Relaxed crystal structures

Li2Mn3GeO6 (P31m), relaxed in r2SCAN+U:
{"group": "P31m", "cell": {"a": 5.7, "c": 5.215}, "sites": [["Ge", "1a", 0, 0, 0], ["Li", "2b", "1/3", "2/3", 1.0139], ["Mn", "3c", 0.3429, 0, 0.5033], ["O", "1a", 0, 0, 0.3443], ["O", "2b", "1/3", "2/3", 0.3805], ["O", "3c", 0.2955, 0, 0.9002]]}

Li4MnO3 (P63/mmc), relaxed in r2SCAN+U:
{"group": "P6_3/mmc", "cell": {"a": 3.404, "c": 15.128}, "sites": [["Li", "4e", 0, 0, 0.1242], ["Li", "4f", "1/3", "2/3", 0.5433], ["Mn", "2c", "1/3", "2/3", 0.25], ["O", "2b", 0, 0, 0.25], ["O", "4f", "1/3", "2/3", 0.0851]]}

Li8Mn3GeO9 (P31m), relaxed in r2SCAN+U:
{"group": "P31m", "cell": {"a": 5.637, "c": 8.182}, "sites": [["Ge", "1a", 0, 0, -0.0166], ["Li", "2b", "1/3", "2/3", 0.9795], ["O", "1a", 0, 0, 0.2019], ["O", "2b", "1/3", "2/3", 0.2317], ["Li", "3c", 0.3557, 0, 0.1737], ["Li", "3c", 0.6473, 0, 0.3535], ["O", "3c", 0.6702, 0, 0.5809], ["Mn", "3c", 0.3377, 0, 0.6601], ["O", "3c", 0.3027, 0, 0.9263]]}

Li8Mn3GeO9 (Cm), relaxed in r2SCAN+U:
{"group": "Cm", "cell": {"a": 5.688, "b": 9.861, "c": 8.263, "beta": 103.2}, "sites": [["Ge", "2a", 0.0006, 0, 0.0019], ["Li", "4b", 0.998, 0.3334, 0.9931], ["O", "2a", 0.0734, 0, 0.2248], ["O", "4b", 0.084, 0.3331, 0.2518], ["Li", "2a", 0.4215, 0, 0.193], ["Li", "4b", 0.8854, 0.179, 0.192], ["Li", "2a", 0.777, 0, 0.3692], ["Li", "4b", 0.2984, 0.175, 0.3716], ["O", "2a", 0.8722, 0, 0.5996], ["O", "4b", 0.3666, 0.1654, 0.6031], ["Mn", "2a", 0.2278, 0, 0.677], ["Mn", "4b", 0.2251, 0.334, 0.673], ["O", "2a", 0.2833, 0, 0.9469], ["O", "4b", 0.832, 0.1501, 0.9446]]}

Li2Mn3GeO6 (P-31m), relaxed in r2SCAN+U:
{"group": "P-31m", "cell": {"a": 5.224, "c": 10.692}, "sites": [["Li", "1a", 0, 0, 0], ["Ge", "2c", "1/3", "2/3", 0], ["O", "6k", 0.3703, 0, 0.0941], ["Mn", "6k", 0.3307, 0, 0.2847], ["O", "6k", 0.6662, 0, 0.3785], ["Li", "1b", 0, 0, 0.5], ["Li", "2d", "1/3", "2/3", 0.5]]}

Li8Mn3Ge4O15 (Cm), relaxed in r2SCAN+U:
{"group": "Cm", "cell": {"a": 5.505, "b": 9.703, "c": 12.72, "beta": 97.87}, "sites": [["O", "2a", 0.69, 0, 0.954], ["O", "4b", 0.1459, 0.1498, 0.9594], ["Ge", "2a", 0.0061, 0, -0.0003], ["Li", "4b", 0.01, 0.3327, 0.0046], ["O", "2a", 0.0309, 0, 0.1428], ["O", "4b", 0.5835, 0.1522, 0.1569], ["Ge", "2a", 0.7336, 0, 0.1929], ["Li", "4b", 0.7572, 0.324, 0.1982], ["O", "2a", 0.8238, 0, 0.3347], ["O", "4b", 0.2762, 0.1516, 0.349], ["Ge", "2a", 0.1505, 0, 0.3863], ["Li", "4b", 0.1281, 0.3231, 0.3885], ["O", "2a", 0.1498, 0, 0.5286], ["O", "4b", 0.7038, 0.1521, 0.5387], ["Ge", "2a", 0.8516, 0, 0.5762], ["Li", "4b", 0.8787, 0.3228, 0.5822], ["O", "2a", 0.9249, 0, 0.7191], ["O", "4b", 0.9214, 0.3332, 0.7367], ["Mn", "2a", 0.6024, 0, 0.7894], ["Mn", "4b", 0.1102, 0.1704, 0.7932]]}

Li8Mn3Ge4O15 (P1), relaxed in r2SCAN+U:
{"group": "P1", "cell": {"a": 5.5, "b": 5.572, "c": 12.741, "alpha": 85.93, "beta": 85.45, "gamma": 119.58}, "sites": [["O", "1a", 0.721, 0.015, 0.954], ["O", "1a", 0.3283, 0.3227, 0.959], ["O", "1a", 0.0342, 0.7196, 0.959], ["Ge", "1a", 0.0126, 0.0059, -0.0025], ["Li", "1a", 0.3447, 0.6676, 0.0067], ["Li", "1a", 0.6804, 0.3385, 0.004], ["O", "1a", 0.9431, 0.958, 0.1411], ["O", "1a", 0.6388, 0.2583, 0.156], ["O", "1a", 0.3329, 0.6478, 0.1579], ["Ge", "1a", 0.6134, 0.942, 0.1921], ["Li", "1a", 0.956, 0.5885, 0.1974], ["Li", "1a", 0.3083, 0.2909, 0.1975], ["O", "1a", 0.6101, 0.8962, 0.3341], ["O", "1a", 0.2044, 0.1927, 0.3485], ["O", "1a", 0.8996, 0.5861, 0.3484], ["Ge", "1a", 0.9014, 0.8775, 0.3857], ["Li", "1a", 0.2011, 0.523, 0.3871], ["Li", "1a", 0.5549, 0.2301, 0.3879], ["O", "1a", 0.8056, 0.8296, 0.5281], ["O", "1a", 0.5066, 0.1317, 0.5384], ["O", "1a", 0.2007, 0.5217, 0.5377], ["Ge", "1a", 0.4752, 0.8136, 0.5754], ["Li", "1a", 0.8234, 0.4614, 0.5813], ["Li", "1a", 0.1767, 0.1655, 0.5817], ["O", "1a", 0.4531, 0.7657, 0.7185], ["O", "1a", 0.7785, 0.4358, 0.7359], ["O", "1a", 0.1088, 0.0935, 0.7359], ["Mn", "1a", 0.0909, 0.7443, 0.7926], ["Mn", "1a", 0.761, 0.086, 0.7886], ["Mn", "1a", 0.4232, 0.404, 0.7924]]}

Li8Mn3Ge4O15 (Cm), relaxed in r2SCAN+U:
{"group": "Cm", "cell": {"a": 5.522, "b": 9.73, "c": 25.096, "beta": 90}, "sites": [["O", "2a", 0.692, 0, 0.9769], ["O", "4b", 0.1456, 0.1495, 0.98], ["Ge", "2a", 0.9926, 0, -0.0002], ["Li", "4b", 0.9957, 0.3328, 0.0023], ["O", "2a", 0.9715, 0, 0.0718], ["O", "4b", 0.5206, 0.152, 0.0788], ["Ge", "2a", 0.659, 0, 0.0965], ["Li", "4b", 0.6817, 0.3235, 0.0992], ["O", "2a", 0.7054, 0, 0.1678], ["O", "4b", 0.1534, 0.1517, 0.1752], ["Ge", "2a", 0.0155, 0, 0.1931], ["Li", "4b", 0.9924, 0.3232, 0.1952], ["O", "2a", 0.9683, 0, 0.2643], ["O", "4b", 0.5202, 0.1517, 0.2713], ["Ge", "2a", 0.6579, 0, 0.2893], ["Li", "4b", 0.6812, 0.3231, 0.2915], ["O", "2a", 0.7048, 0, 0.3605], ["O", "4b", 0.153, 0.1516, 0.3676], ["Ge", "2a", 0.0151, 0, 0.3857], ["Li", "4b", 0.9925, 0.3235, 0.3876], ["O", "2a", 0.9685, 0, 0.4568], ["O", "4b", 0.521, 0.1514, 0.4637], ["Ge", "2a", 0.6583, 0, 0.4821], ["Li", "4b", 0.6817, 0.3229, 0.4833], ["O", "2a", 0.7044, 0, 0.5536], ["O", "4b", 0.1526, 0.152, 0.5589], ["Ge", "2a", 0.0167, 0, 0.5774], ["Li", "4b", 0.9919, 0.3234, 0.58], ["O", "2a", 0.9881, 0, 0.6489], ["O", "4b", 0.9965, 0.3339, 0.657], ["Mn", "2a", 0.6519, 0, 0.6856], ["Mn", "4b", 0.1653, 0.1694, 0.6839], ["O", "2a", 0.6916, 0, 0.7686], ["O", "4b", 0.1453, 0.1497, 0.7673], ["Ge", "2a", 0.9966, 0, 0.7886], ["Li", "4b", 0.9947, 0.3315, 0.7912], ["O", "2a", 0.998, 0, 0.8605], ["O", "4b", 0.995, 0.3311, 0.8682], ["Mn", "2a", 0.653, 0, 0.8939], ["Mn", "4b", 0.1667, 0.1696, 0.8966]]}

Li8Mn3Ge4O15 (Cm), relaxed in HSE06:
{"group": "Cm", "cell": {"a": 5.54, "b": 9.686, "c": 12.712, "beta": 97.78}, "sites": [["O", "2a", 0.69, 0, 0.954], ["O", "4b", 0.1428, 0.1494, 0.9589], ["Ge", "2a", 0.0034, 0, -0.0006], ["Li", "4b", 0.0071, 0.3326, 0.0051], ["O", "2a", 0.0255, 0, 0.1422], ["O", "4b", 0.5814, 0.152, 0.1574], ["Ge", "2a", 0.7318, 0, 0.1928], ["Li", "4b", 0.7573, 0.3228, 0.1995], ["O", "2a", 0.8232, 0, 0.3342], ["O", "4b", 0.2729, 0.1514, 0.3501], ["Ge", "2a", 0.1458, 0, 0.3865], ["Li", "4b", 0.1226, 0.3221, 0.3904], ["O", "2a", 0.1424, 0, 0.5284], ["O", "4b", 0.7006, 0.1519, 0.5403], ["Ge", "2a", 0.8487, 0, 0.5774], ["Li", "4b", 0.8772, 0.3222, 0.584], ["O", "2a", 0.9228, 0, 0.7201], ["O", "4b", 0.9181, 0.3335, 0.7388], ["Mn", "2a", 0.5979, 0, 0.7906], ["Mn", "4b", 0.1049, 0.1713, 0.7932]]}

Li2Mn2GeO5 (Cmc21), relaxed in r2SCAN+U:
{"group": "Cmc2_1", "cell": {"a": 16.895, "b": 5.58, "c": 4.913}, "sites": [["Ge", "4a", 0, 0.1757, 0.5], ["Li", "8b", 0.1004, 0.3417, 0.0096], ["Mn", "8b", 0.1989, 0.1706, 0.4981], ["O", "4a", 0, 0.1269, 0.8643], ["O", "8b", 0.0852, 0.3237, 0.406], ["O", "8b", 0.1938, 0.1858, 0.9191]]}

Li2Mn9GeO12 (P3m1), relaxed in r2SCAN+U:
{"group": "P3m1", "cell": {"a": 6.618, "c": 8.046}, "sites": [["Ge", "1a", 0, 0, 0.001], ["Li", "1c", "2/3", "1/3", 0.3333], ["Li", "1b", "1/3", "2/3", 0.6623], ["Mn", "3d", 0.4946, 0.5054, 0.0028], ["Mn", "3d", 0.174, 0.826, 0.3362], ["Mn", "3d", 0.835, 0.165, 0.6515], ["O", "1a", 0, 0, 0.2202], ["O", "3d", 0.8538, 0.1462, 0.9266], ["O", "1c", "2/3", "1/3", 0.5965], ["O", "3d", 0.5035, 0.4965, 0.2474], ["O", "1b", "1/3", "2/3", 0.9101], ["O", "3d", 0.1692, 0.8308, 0.5829]]}
